Relaxed structures from a DFT study of the Al vacancy on Al/Ni-terminated D513 Ni2Al3(01-11)

They can include metastable forms and reference structures, such as a clean host or a free molecule. Learned potentials proposed many of the starting structures, and made any amorphous part.

A slab (Al49Ni35), relaxed in r2SCAN with the first 35 atoms held:
84
Lattice="10.015 -5.9765 0 10.015 5.9765 0 0 0 24" pbc="T T F"
Ni 2.003 1.185 6.5
Ni 6.009 1.185 6.5
Ni 10.015 1.185 6.5
Ni 14.021 1.185 6.5
Ni 18.027 1.185 6.5
Al 6.009 -3.306 6.861
Al 10.015 -3.306 6.861
Al 14.021 -3.306 6.861
Al 8.012 2.671 6.861
Al 12.018 2.671 6.861
Al 2.003 -0.788 7.906
Al 6.009 -0.788 7.906
Al 10.015 -0.788 7.906
Al 14.021 -0.788 7.906
Al 18.027 -0.788 7.906
Ni 10.015 -5.278 8.267
Ni 4.006 0.698 8.267
Ni 8.012 0.698 8.267
Ni 12.018 0.698 8.267
Ni 16.024 0.698 8.267
Al 8.012 -4.028 8.796
Al 12.018 -4.028 8.796
Al 6.009 1.949 8.796
Al 10.015 1.949 8.796
Al 14.021 1.949 8.796
Ni 6.009 -2.778 9.325
Ni 10.015 -2.778 9.325
Ni 14.021 -2.778 9.325
Ni 8.012 3.199 9.325
Ni 12.018 3.199 9.325
Al 4.006 -1.292 9.686
Al 8.012 -1.292 9.686
Al 12.018 -1.292 9.686
Al 16.024 -1.292 9.686
Al 10.015 4.685 9.686
Al 10.047 -4.776 10.705
Al 3.974 1.201 10.705
Al 7.999 1.222 10.703
Al 12.018 1.225 10.692
Al 16.037 1.222 10.703
Ni 8.015 -3.266 11.083
Ni 12.018 -3.279 11.068
Ni 6.006 2.711 11.083
Ni 10.017 2.714 11.073
Ni 14.019 2.714 11.073
Al 5.997 -2.017 11.624
Al 8.025 3.96 11.624
Al 12.018 3.998 11.584
Al 10.048 -2.097 11.685
Al 13.989 -2.096 11.685
Ni 8.006 -0.761 12.133
Ni 16.03 -0.761 12.133
Ni 12.018 -0.725 12.115
Ni 3.983 -0.739 12.172
Ni 10.039 5.237 12.173
Al 10.013 0.697 12.442
Al 14.023 0.697 12.443
Al 5.997 0.696 12.474
Al 18.04 0.696 12.474
Al 2.003 0.858 12.729
Al 7.986 -2.713 13.544
Ni 12.019 -2.706 13.482
Al 10.021 3.219 13.517
Al 14.016 3.219 13.517
Al 6.035 3.263 13.544
Ni 5.994 -1.307 13.912
Ni 9.966 -1.233 13.871
Ni 14.071 -1.233 13.871
Ni 12.018 4.642 13.858
Ni 8.028 4.67 13.912
Al 12.018 -0.301 14.593
Al 3.971 -0.235 14.626
Al 7.956 -0.116 14.58
Al 16.08 -0.116 14.581
Al 10.05 5.741 14.627
Al 10.225 -3.502 14.689
Al 13.812 -3.501 14.691
Ni 8.127 -4.778 14.79
Ni 10.023 1.147 14.79
Ni 14.014 1.146 14.79
Ni 5.894 1.199 14.79
Al 6.006 -3.474 15.048
Al 8.015 2.502 15.049
Al 12.018 2.476 15.048

A slab (Al49Ni35), relaxed in r2SCAN with the first 35 atoms held:
84
Lattice="10.015 -5.9765 0 10.015 5.9765 0 0 0 24" pbc="T T F"
Ni 2.003 1.185 6.5
Ni 6.009 1.185 6.5
Ni 10.015 1.185 6.5
Ni 14.021 1.185 6.5
Ni 18.027 1.185 6.5
Al 6.009 -3.306 6.861
Al 10.015 -3.306 6.861
Al 14.021 -3.306 6.861
Al 8.012 2.671 6.861
Al 12.018 2.671 6.861
Al 2.003 -0.788 7.906
Al 6.009 -0.788 7.906
Al 10.015 -0.788 7.906
Al 14.021 -0.788 7.906
Al 18.027 -0.788 7.906
Ni 10.015 -5.278 8.267
Ni 4.006 0.698 8.267
Ni 8.012 0.698 8.267
Ni 12.018 0.698 8.267
Ni 16.024 0.698 8.267
Al 8.012 -4.028 8.796
Al 12.018 -4.028 8.796
Al 6.009 1.949 8.796
Al 10.015 1.949 8.796
Al 14.021 1.949 8.796
Ni 6.009 -2.778 9.325
Ni 10.015 -2.778 9.325
Ni 14.021 -2.778 9.325
Ni 8.012 3.199 9.325
Ni 12.018 3.199 9.325
Al 4.006 -1.292 9.686
Al 8.012 -1.292 9.686
Al 12.018 -1.292 9.686
Al 16.024 -1.292 9.686
Al 10.015 4.685 9.686
Al 10.017 -4.76 10.7
Al 4.006 1.217 10.706
Al 8.01 1.217 10.7
Al 12.011 1.215 10.698
Al 16.031 1.215 10.698
Ni 8.013 -3.27 11.081
Ni 12.027 -3.272 11.097
Ni 6 2.705 11.097
Ni 10.014 2.707 11.081
Ni 14.021 2.712 11.07
Al 6.009 -2.026 11.623
Al 14.021 -2.009 11.608
Al 12.018 3.951 11.624
Al 10.028 -2.055 11.653
Al 7.999 3.922 11.653
Ni 4.006 -0.763 12.128
Ni 8.013 -0.758 12.135
Ni 10.014 5.219 12.135
Ni 12.016 -0.765 12.153
Ni 16.026 -0.765 12.153
Al 1.99 0.711 12.486
Al 6.022 0.711 12.486
Al 10.015 0.698 12.474
Al 14.021 0.739 12.457
Al 18.027 0.698 12.474
Al 8.008 -2.717 13.529
Al 10.02 3.259 13.529
Al 14.021 3.265 13.533
Al 12.193 -2.746 13.621
Al 5.834 3.231 13.621
Ni 14.021 -1.147 13.834
Ni 6.005 -1.276 13.901
Ni 10.035 -1.271 13.905
Ni 7.992 4.706 13.905
Ni 12.023 4.7 13.901
Al 4.006 -0.065 14.506
Al 8.032 -0.151 14.58
Al 12.013 -0.114 14.601
Al 16.029 -0.114 14.601
Al 9.996 5.825 14.58
Ni 8.02 -4.769 14.81
Ni 1.945 1.14 14.816
Ni 6.068 1.14 14.816
Ni 10.008 1.208 14.81
Ni 14.021 1.22 14.812
Al 10.039 -3.421 14.999
Al 7.989 2.556 14.999
Al 6.011 -3.417 15.074
Al 12.017 2.559 15.074

A slab (Al49Ni35), relaxed in r2SCAN with the first 35 atoms held:
84
Lattice="10.015 -5.9765 0 10.015 5.9765 0 0 0 24" pbc="T T F"
Ni 2.003 1.185 6.5
Ni 6.009 1.185 6.5
Ni 10.015 1.185 6.5
Ni 14.021 1.185 6.5
Ni 18.027 1.185 6.5
Al 6.009 -3.306 6.861
Al 10.015 -3.306 6.861
Al 14.021 -3.306 6.861
Al 8.012 2.671 6.861
Al 12.018 2.671 6.861
Al 2.003 -0.788 7.906
Al 6.009 -0.788 7.906
Al 10.015 -0.788 7.906
Al 14.021 -0.788 7.906
Al 18.027 -0.788 7.906
Ni 10.015 -5.278 8.267
Ni 4.006 0.698 8.267
Ni 8.012 0.698 8.267
Ni 12.018 0.698 8.267
Ni 16.024 0.698 8.267
Al 8.012 -4.028 8.796
Al 12.018 -4.028 8.796
Al 6.009 1.949 8.796
Al 10.015 1.949 8.796
Al 14.021 1.949 8.796
Ni 6.009 -2.778 9.325
Ni 10.015 -2.778 9.325
Ni 14.021 -2.778 9.325
Ni 8.012 3.199 9.325
Ni 12.018 3.199 9.325
Al 4.006 -1.292 9.686
Al 8.012 -1.292 9.686
Al 12.018 -1.292 9.686
Al 16.024 -1.292 9.686
Al 10.015 4.685 9.686
Al 10.033 -4.764 10.71
Al 3.989 1.212 10.71
Al 7.994 1.217 10.694
Al 12.018 1.211 10.694
Al 16.042 1.217 10.694
Ni 8.018 -3.265 11.079
Ni 12.018 -3.29 11.079
Ni 6.003 2.711 11.079
Ni 10.013 2.704 11.068
Ni 14.023 2.704 11.068
Al 6.013 -2.037 11.628
Al 8.008 3.94 11.628
Al 12.018 3.955 11.614
Al 10.033 -2.059 11.665
Al 14.002 -2.059 11.665
Ni 4.003 -0.767 12.14
Ni 7.997 -0.75 12.134
Ni 16.04 -0.75 12.134
Ni 10.018 5.21 12.14
Ni 12.018 -0.779 12.163
Al 10.012 0.714 12.434
Al 14.025 0.714 12.434
Al 5.998 0.71 12.477
Al 18.038 0.71 12.477
Al 2.003 0.739 12.55
Al 10.022 3.233 13.519
Al 14.015 3.232 13.519
Al 8.064 -2.7 13.568
Al 5.958 3.277 13.568
Ni 6.003 -1.289 13.896
Ni 9.95 -1.163 13.86
Ni 14.086 -1.163 13.861
Ni 12.018 4.643 13.894
Ni 8.018 4.688 13.897
Al 10.521 -3.291 14.599
Al 13.521 -3.294 14.603
Al 12.018 -0.291 14.609
Al 4.021 -0.176 14.58
Al 7.944 -0.082 14.576
Al 16.093 -0.083 14.576
Al 10.001 5.802 14.579
Ni 8.076 -4.74 14.788
Ni 5.945 1.237 14.788
Ni 10.008 1.172 14.79
Ni 14.029 1.171 14.79
Ni 2.004 0.965 14.916
Al 6.014 -3.427 15.041
Al 8.008 2.549 15.042
Al 12.018 2.472 15.042

A slab (Al49Ni35), relaxed in r2SCAN with the first 35 atoms held:
84
Lattice="10.015 -5.9765 0 10.015 5.9765 0 0 0 24" pbc="T T F"
Ni 2.003 1.185 6.5
Ni 6.009 1.185 6.5
Ni 10.015 1.185 6.5
Ni 14.021 1.185 6.5
Ni 18.027 1.185 6.5
Al 6.009 -3.306 6.861
Al 10.015 -3.306 6.861
Al 14.021 -3.306 6.861
Al 8.012 2.671 6.861
Al 12.018 2.671 6.861
Al 2.003 -0.788 7.906
Al 6.009 -0.788 7.906
Al 10.015 -0.788 7.906
Al 14.021 -0.788 7.906
Al 18.027 -0.788 7.906
Ni 10.015 -5.278 8.267
Ni 4.006 0.698 8.267
Ni 8.012 0.698 8.267
Ni 12.018 0.698 8.267
Ni 16.024 0.698 8.267
Al 8.012 -4.028 8.796
Al 12.018 -4.028 8.796
Al 6.009 1.949 8.796
Al 10.015 1.949 8.796
Al 14.021 1.949 8.796
Ni 6.009 -2.778 9.325
Ni 10.015 -2.778 9.325
Ni 14.021 -2.778 9.325
Ni 8.012 3.199 9.325
Ni 12.018 3.199 9.325
Al 4.006 -1.292 9.686
Al 8.012 -1.292 9.686
Al 12.018 -1.292 9.686
Al 16.024 -1.292 9.686
Al 10.015 4.685 9.686
Al 10.015 -4.761 10.697
Al 4.018 1.218 10.701
Al 8.015 1.219 10.703
Al 12.015 1.219 10.703
Al 16.012 1.218 10.701
Ni 8.016 -3.273 11.075
Ni 12.014 -3.273 11.074
Ni 6.014 2.708 11.094
Ni 10.015 2.707 11.084
Ni 14.016 2.708 11.094
Al 6.014 -2.036 11.624
Al 10.015 -2.014 11.611
Al 14.016 -2.036 11.624
Al 8.021 3.948 11.627
Al 12.009 3.948 11.627
Ni 4.021 -0.762 12.134
Ni 8.014 -0.756 12.143
Ni 12.016 -0.755 12.143
Ni 16.009 -0.762 12.134
Ni 10.015 5.248 12.192
Al 2.005 0.69 12.445
Al 18.025 0.69 12.445
Al 6.019 0.691 12.49
Al 10.015 0.722 12.491
Al 14.011 0.691 12.49
Al 8.024 -2.736 13.509
Al 12.007 -2.736 13.509
Al 6.005 3.247 13.545
Al 14.025 3.247 13.545
Al 10.015 3.303 13.582
Ni 6.02 -1.314 13.907
Ni 10.015 -1.272 13.888
Ni 14.01 -1.314 13.907
Ni 8.011 4.694 13.891
Ni 12.019 4.694 13.89
Al 4.02 -0.171 14.599
Al 16.011 -0.17 14.599
Al 8.009 -0.149 14.593
Al 12.021 -0.15 14.593
Ni 1.958 1.148 14.758
Ni 18.073 1.148 14.758
Ni 6.001 1.176 14.821
Ni 10.015 1.19 14.828
Ni 14.029 1.176 14.822
Al 6.048 -3.494 15.043
Al 10.015 -3.459 15.028
Al 13.982 -3.494 15.043
Al 8.001 2.527 15.055
Al 12.029 2.527 15.055
